Relaxed structures from a DFT study of these cases:
- a top Al atom (originally bonded to 3 O and 3 F) carrying 1 hfac (the surface has 1 F fewer) on fluorinated α-Al2O3(0001), with 15.3 F per nm²
- the reaction Al* + 3 F* + 2 Hhfac(g) → Al vacancy + AlF(hfac)2(g) + 2 HF(g) at a top Al atom (originally bonded to 3 O and 3 F) on fluorinated α-Al2O3(0001), with 15.3 F per nm²
- the reaction Al* + 3 F* → Al vacancy + AlF3(g) at a top Al atom (originally bonded to 3 O and 3 F) on fluorinated α-Al2O3(0001), with 15.3 F per nm²
- the reaction Al(hfac)2* + F* → Al vacancy + AlF(hfac)2(g) at a top Al atom (originally bonded to 3 O and 3 F) on fluorinated α-Al2O3(0001), with 15.3 F per nm²
- the reaction Al(hfac)* + F* + Hhfac(g) → Al(hfac)2* + HF(g) at a top Al atom (originally bonded to 3 O and 3 F) on fluorinated α-Al2O3(0001), with 15.3 F per nm²
- a top Al atom (originally bonded to 3 O and 3 F) carrying 2 hfac (the surface has 2 F fewer) on fluorinated α-Al2O3(0001), with 15.3 F per nm²

They can include metastable forms and reference structures, such as a clean host or a free molecule. Learned potentials proposed many of the starting structures, and made any amorphous part.

A slab (Al42C10F52H2O46), relaxed in r2SCAN+rVV10 with the first 28 atoms held:
152
Lattice="12.5758 0 0 -6.2879 10.891 0 0 0 25" pbc="T T F"
F 10.91 0.639 6
F 1.387 1.123 6.001
F 3.873 1.349 6.001
F 6.419 2.195 6.001
F 9.472 2.679 6
F -0.618 2.905 6
F 1.928 3.751 6
F 4.981 4.235 6
F 7.466 4.461 6
F -2.563 5.307 6
F 0.489 5.791 6
F 2.975 6.017 6
F 5.521 6.863 6
F -4.002 7.347 6
F -1.516 7.573 6
F 1.03 8.419 6.001
F 4.082 8.903 6
F 6.568 9.129 6
F -3.462 9.975 6
F -0.409 10.459 6
F 2.077 10.684 6
Al 5.391 1.038 6.824
Al 0.899 2.593 6.824
Al 8.984 4.149 6.824
Al 4.492 5.705 6.824
Al 0.001 7.261 6.824
Al -4.491 8.817 6.824
Al 3.594 10.373 6.824
Al 6.292 3.63 7.144
Al 1.795 5.187 7.148
Al -2.695 6.74 7.147
Al 0.9 9.856 7.146
Al 2.669 0.511 7.161
Al 10.799 2.058 7.166
Al 5.396 8.323 7.16
O 9.576 0.929 8.038
O 2.308 2.132 8.044
O 6.978 7.825 8.047
O 4.279 0.079 8.072
O 6.77 0.557 8.072
O -0.202 1.638 8.089
O 5.122 2.485 8.064
O 7.87 3.192 8.068
O 10.374 3.664 8.075
O 0.628 4.049 8.068
O 3.382 4.755 8.07
O 5.878 5.212 8.065
O 8.715 5.582 8.066
O -1.106 6.302 8.072
O 1.391 6.783 8.076
O 4.216 7.146 8.073
O -3.097 8.322 8.06
O -0.276 8.709 8.075
O 2.465 9.412 8.062
O 4.973 9.895 8.083
O -4.774 10.246 8.085
Al 8.09 1.562 8.869
Al 3.598 3.12 8.858
Al -0.893 4.663 8.877
Al 7.196 6.206 8.864
Al 2.699 7.794 8.869
Al -1.809 9.331 8.864
Al 12.562 0.002 9.134
Al 5.41 1.046 9.405
Al 0.904 2.583 9.412
Al 8.993 4.134 9.429
Al 4.485 5.695 9.41
Al 0.001 7.265 9.431
Al -4.521 8.81 9.398
Al 3.592 10.401 9.401
O 8.333 0.113 10.238
O 11.112 0.49 10.211
O 1.161 1.001 10.206
O 3.898 1.688 10.224
O 6.694 2.05 10.248
O 9.202 2.51 10.249
O 2.216 3.613 10.24
O 4.708 4.078 10.25
O -2.278 5.14 10.246
O 5.8 6.672 10.225
O 8.303 7.17 10.232
O 3.802 8.76 10.222
O 6.577 9.388 10.228
O -3.204 9.81 10.219
O -0.597 3.215 10.266
O 7.471 4.774 10.252
O 0.221 5.639 10.261
O 2.998 6.355 10.276
O -1.521 7.9 10.252
O 1.297 8.271 10.269
O -0.722 10.324 10.278
Al 2.669 0.568 10.953
Al 5.441 8.292 10.975
Al 10.85 1.976 11.126
Al -2.694 6.729 11.15
Al 6.29 3.637 11.163
Al 1.804 5.204 11.17
Al 0.87 9.874 11.163
Al 8.099 1.567 11.45
Al 3.584 3.112 11.457
Al -0.899 4.645 11.473
Al 7.188 6.24 11.47
Al 2.721 7.824 11.473
Al -1.849 9.344 11.468
F 7.065 0.43 12.329
F 9.601 1.226 12.322
F 2.519 1.919 12.261
F 5.09 2.796 12.319
F 7.598 3.017 12.332
F -1.906 3.46 12.299
F 0.621 4.377 12.332
F 3.101 4.555 12.337
F 6.162 5.082 12.32
F 8.689 5.923 12.32
F -1.399 6.111 12.32
F 4.29 7.744 12.315
F 6.679 7.748 12.265
F -2.84 8.162 12.306
F -0.341 9.095 12.349
F 2.19 9.284 12.321
F -2.595 10.733 12.327
F 1.744 6.648 12.35
F -0.51 1.425 12.526
Al -0.529 1.255 14.244
O -5.546 10.839 14.527
F -4.253 8.585 14.622
O 4.56 10.767 14.602
F 9.152 4.572 14.662
F 3.295 8.451 14.749
O 0.703 2.532 14.759
O 10.802 2.456 14.861
C 1.932 0.036 14.961
F 3.891 3.705 15.019
F 2.007 4.782 14.999
F -2.373 9.614 14.967
C 3.355 10.819 14.988
C 9.575 2.3 15.141
C 1.912 2.412 15.107
F 1.405 9.466 15.078
C 8.912 1.087 15.215
C 2.602 1.214 15.246
C -3.676 9.584 15.267
C 2.711 9.473 15.354
H 7.872 1.038 15.494
F 7.521 3.432 15.519
C 8.848 3.599 15.508
C 2.632 3.719 15.474
H 3.632 1.201 15.567
F -3.785 9.355 16.592
F 9.23 3.973 16.743
F 2.852 9.305 16.687
F 2.683 3.819 16.818

A slab (Al42C10F52H2O46), relaxed in r2SCAN+rVV10 with the first 28 atoms held:
152
Lattice="12.5758 0 0 -6.2879 10.891 0 0 0 25" pbc="T T F"
F 10.91 0.639 6
F 1.387 1.123 6.001
F 3.873 1.349 6.001
F 6.419 2.195 6.001
F 9.472 2.679 6
F -0.618 2.905 6
F 1.928 3.751 6
F 4.981 4.235 6
F 7.466 4.461 6
F -2.563 5.307 6
F 0.489 5.791 6
F 2.975 6.017 6
F 5.521 6.863 6
F -4.002 7.347 6
F -1.516 7.573 6
F 1.03 8.419 6.001
F 4.082 8.903 6
F 6.568 9.129 6
F -3.462 9.975 6
F -0.409 10.459 6
F 2.077 10.684 6
Al 5.391 1.038 6.824
Al 0.899 2.593 6.824
Al 8.984 4.149 6.824
Al 4.492 5.705 6.824
Al 0.001 7.261 6.824
Al -4.491 8.817 6.824
Al 3.594 10.373 6.824
Al 6.288 3.634 7.145
Al 1.8 5.187 7.148
Al -2.697 6.74 7.146
Al 0.9 9.852 7.148
Al 2.672 0.511 7.16
Al 10.799 2.056 7.162
Al 5.396 8.323 7.168
O 9.575 0.931 8.043
O 2.312 2.131 8.049
O 6.984 7.827 8.039
O 4.28 0.078 8.072
O 6.768 0.551 8.071
O -0.195 1.633 8.083
O 5.123 2.484 8.064
O 7.863 3.192 8.061
O 10.369 3.664 8.069
O 0.632 4.048 8.061
O 3.383 4.759 8.068
O 5.876 5.222 8.07
O 8.709 5.584 8.07
O -1.111 6.296 8.073
O 1.387 6.782 8.076
O 4.216 7.152 8.078
O -3.095 8.319 8.059
O -0.278 8.704 8.075
O 2.469 9.409 8.07
O 4.97 9.896 8.09
O -4.767 10.251 8.083
Al 8.076 1.557 8.862
Al 3.606 3.132 8.861
Al -0.89 4.656 8.863
Al 7.182 6.224 8.877
Al 2.699 7.788 8.877
Al -1.809 9.328 8.864
Al 6.292 10.879 9.133
Al 5.403 1.036 9.407
Al 0.918 2.572 9.398
Al 8.965 4.161 9.404
Al 4.505 5.724 9.433
Al -0.001 7.255 9.431
Al -4.518 8.798 9.398
Al 3.601 10.384 9.414
O 8.338 0.107 10.242
O 11.13 0.512 10.201
O 1.156 1.004 10.231
O 3.899 1.682 10.228
O 6.69 2.034 10.248
O 9.159 2.529 10.217
O -0.603 3.209 10.217
O 2.216 3.605 10.239
O 4.705 4.08 10.249
O 7.453 4.775 10.24
O 8.308 7.16 10.233
O 6.599 9.383 10.209
O -3.199 9.803 10.216
O -2.286 5.106 10.263
O 0.215 5.624 10.26
O 2.983 6.349 10.261
O 5.796 6.72 10.26
O -1.523 7.876 10.256
O 1.298 8.262 10.266
O 3.807 8.77 10.279
O -0.722 10.308 10.276
Al 2.676 0.56 10.959
Al 10.741 2.03 10.96
Al 5.455 8.42 11.145
Al 6.288 3.627 11.158
Al 1.809 5.192 11.157
Al -2.702 6.701 11.156
Al 0.87 9.853 11.161
Al 8.092 1.542 11.468
Al 3.584 3.106 11.465
Al -0.883 4.616 11.465
Al 7.166 6.237 11.467
Al 2.719 7.795 11.472
Al -1.856 9.32 11.466
F 7.063 0.399 12.327
F 9.656 1.221 12.255
F 2.528 1.906 12.269
F 5.091 2.785 12.317
F 7.604 3.004 12.317
F -1.752 3.3 12.294
F 0.637 4.338 12.316
F 3.104 4.557 12.337
F 6.158 5.058 12.309
F 8.676 5.886 12.311
F -1.411 6.051 12.339
F 1.709 6.626 12.336
F 4.237 7.563 12.347
F 6.71 7.709 12.33
F -2.849 8.13 12.297
F -0.348 9.068 12.34
F 2.173 9.239 12.348
F -2.599 10.707 12.335
F 5.348 9.817 12.504
Al 5.565 10.097 14.189
O -0.503 1.035 14.413
O -5.18 9.888 14.461
F -0.863 3.646 14.741
F -2.675 9.005 14.746
O 3.822 10.454 14.716
F 5.442 5.727 14.806
C 0.477 1.68 14.9
O 5.427 8.432 14.945
C -4.335 10.704 14.935
F 7.757 0.632 14.991
F 0.569 9.547 14.955
F 1.252 3.911 15.143
C 2.927 9.653 15.104
C 1.733 1.163 15.166
F 4.281 0.103 15.287
C 0.19 3.124 15.345
C 4.383 7.782 15.267
C 3.099 8.292 15.335
C -2.999 10.106 15.402
C 1.569 10.284 15.444
H 2.513 1.789 15.568
H 2.269 7.672 15.634
C 4.665 6.338 15.691
F 3.535 5.633 15.827
F -0.056 3.099 16.672
F -3.128 9.796 16.709
F 1.438 10.314 16.787
F 5.296 6.348 16.877

A slab (Al42C10F52H2O46), relaxed in r2SCAN+rVV10 with the first 28 atoms held:
152
Lattice="12.5758 0 0 -6.2879 10.891 0 0 0 25" pbc="T T F"
F 10.91 0.639 6
F 1.387 1.123 6.001
F 3.873 1.349 6.001
F 6.419 2.195 6.001
F 9.472 2.679 6
F -0.618 2.905 6
F 1.928 3.751 6
F 4.981 4.235 6
F 7.466 4.461 6
F -2.563 5.307 6
F 0.489 5.791 6
F 2.975 6.017 6
F 5.521 6.863 6
F -4.002 7.347 6
F -1.516 7.573 6
F 1.03 8.419 6.001
F 4.082 8.903 6
F 6.568 9.129 6
F -3.462 9.975 6
F -0.409 10.459 6
F 2.077 10.684 6
Al 5.391 1.038 6.824
Al 0.899 2.593 6.824
Al 8.984 4.149 6.824
Al 4.492 5.705 6.824
Al 0.001 7.261 6.824
Al -4.491 8.817 6.824
Al 3.594 10.373 6.824
Al 6.292 3.63 7.144
Al 1.795 5.186 7.148
Al -2.695 6.739 7.147
Al 0.899 9.857 7.146
Al 2.67 0.511 7.161
Al 10.798 2.058 7.167
Al 5.396 8.323 7.159
O 9.575 0.929 8.04
O 2.308 2.133 8.044
O 6.979 7.825 8.045
O 4.279 0.079 8.072
O 6.77 0.557 8.071
O -0.202 1.639 8.091
O 5.121 2.485 8.062
O 7.872 3.191 8.069
O 10.375 3.663 8.076
O 0.627 4.049 8.071
O 3.381 4.756 8.071
O 5.878 5.213 8.062
O 8.717 5.581 8.065
O -1.106 6.3 8.075
O 1.391 6.782 8.078
O 4.214 7.147 8.072
O -3.096 8.322 8.06
O -0.277 8.707 8.075
O 2.464 9.413 8.061
O 4.972 9.896 8.082
O -4.774 10.247 8.083
Al 8.088 1.56 8.873
Al 3.599 3.12 8.858
Al -0.893 4.661 8.88
Al 7.199 6.204 8.86
Al 2.697 7.796 8.865
Al -1.808 9.331 8.866
Al 12.564 0.004 9.132
Al 5.408 1.044 9.405
Al 0.904 2.582 9.414
Al 8.994 4.13 9.431
Al 4.485 5.697 9.406
Al -0.002 7.264 9.433
Al -4.518 8.81 9.395
Al 3.591 10.405 9.4
O 8.331 0.112 10.238
O 11.114 0.487 10.213
O 1.164 1.001 10.207
O 3.897 1.691 10.222
O 6.693 2.049 10.241
O 2.215 3.616 10.244
O 4.704 4.081 10.245
O 7.468 4.779 10.243
O 5.796 6.676 10.22
O 8.305 7.169 10.229
O 3.801 8.761 10.22
O 6.58 9.393 10.219
O -3.205 9.808 10.218
O 9.206 2.508 10.254
O -0.595 3.209 10.279
O -2.279 5.134 10.253
O 0.221 5.636 10.266
O 3.002 6.359 10.281
O -1.522 7.897 10.256
O 1.297 8.271 10.268
O -0.722 10.32 10.275
Al 2.672 0.566 10.956
Al 5.445 8.299 10.96
Al 10.85 1.963 11.145
Al 6.288 3.641 11.153
Al 1.808 5.207 11.165
Al -2.696 6.728 11.154
Al 0.867 9.877 11.165
Al 8.096 1.572 11.456
Al 3.584 3.114 11.459
Al -0.905 4.635 11.479
Al 7.189 6.241 11.463
Al 2.717 7.831 11.468
Al -1.853 9.343 11.472
F 6.686 7.761 12.238
F 7.059 0.434 12.328
F 9.593 1.206 12.324
F 2.524 1.919 12.263
F 5.093 2.807 12.311
F 7.596 3.039 12.302
F -1.883 3.437 12.327
F 0.626 4.385 12.345
F 3.1 4.557 12.344
F 6.151 5.095 12.31
F 8.684 5.919 12.322
F -1.401 6.107 12.318
F 1.749 6.65 12.35
F 4.291 7.791 12.332
F -2.845 8.162 12.314
F -0.343 9.093 12.349
F 2.178 9.274 12.332
F -2.576 10.745 12.313
F -0.505 1.371 12.543
Al -0.477 1.182 14.261
O 5.585 10.223 14.437
O 1.265 0.794 14.713
F 4.541 1.464 14.679
F 7.813 2.18 14.847
O -0.2 2.939 14.751
F -0.35 5.554 14.828
F 5.979 7.626 14.763
C 4.607 9.573 14.906
O 10.423 1.426 14.954
F 3.848 7.324 15.032
C 2.209 1.569 15.056
C 0.866 3.534 15.075
F 1.792 5.714 15.119
F -2.758 10.484 15.109
C 9.508 0.585 15.22
C 2.113 2.941 15.224
C 3.357 10.101 15.212
C 4.885 8.117 15.314
C 3.554 0.891 15.372
C 0.698 5.015 15.432
H 2.975 3.525 15.507
H 2.548 9.459 15.523
C 8.192 1.218 15.682
F 7.212 0.312 15.765
F 3.825 1.052 16.682
F 5.05 8.109 16.655
F 0.515 5.112 16.765
F 8.365 1.757 16.9

A molecule (AlC10F13H2O4), relaxed in r2SCAN+rVV10:
30
AlC10F13H2O4
Al 0.376 -0.089 -0.866
F 1.029 -0.244 -2.376
O -0.739 1.316 -0.505
C -1.992 1.435 -0.693
C -2.521 2.832 -0.36
F -2.287 3.11 0.928
F -1.9 3.749 -1.107
F -3.837 2.936 -0.578
C -2.853 0.448 -1.133
C -2.335 -0.83 -1.367
C -3.271 -1.972 -1.791
F -4.524 -1.543 -1.986
F -2.837 -2.528 -2.923
F -3.294 -2.911 -0.839
O -1.135 -1.17 -1.239
H -3.902 0.65 -1.263
O 1.763 1.02 -0.208
C 2.653 0.755 0.634
C 3.687 1.873 0.831
F 4.265 2.175 -0.333
F 4.645 1.521 1.698
F 3.081 2.969 1.3
C 2.743 -0.421 1.386
C 1.762 -1.38 1.225
C 1.781 -2.657 2.069
F 2.832 -2.697 2.895
F 0.666 -2.728 2.807
F 1.829 -3.731 1.277
O 0.776 -1.325 0.422
H 3.541 -0.563 2.095
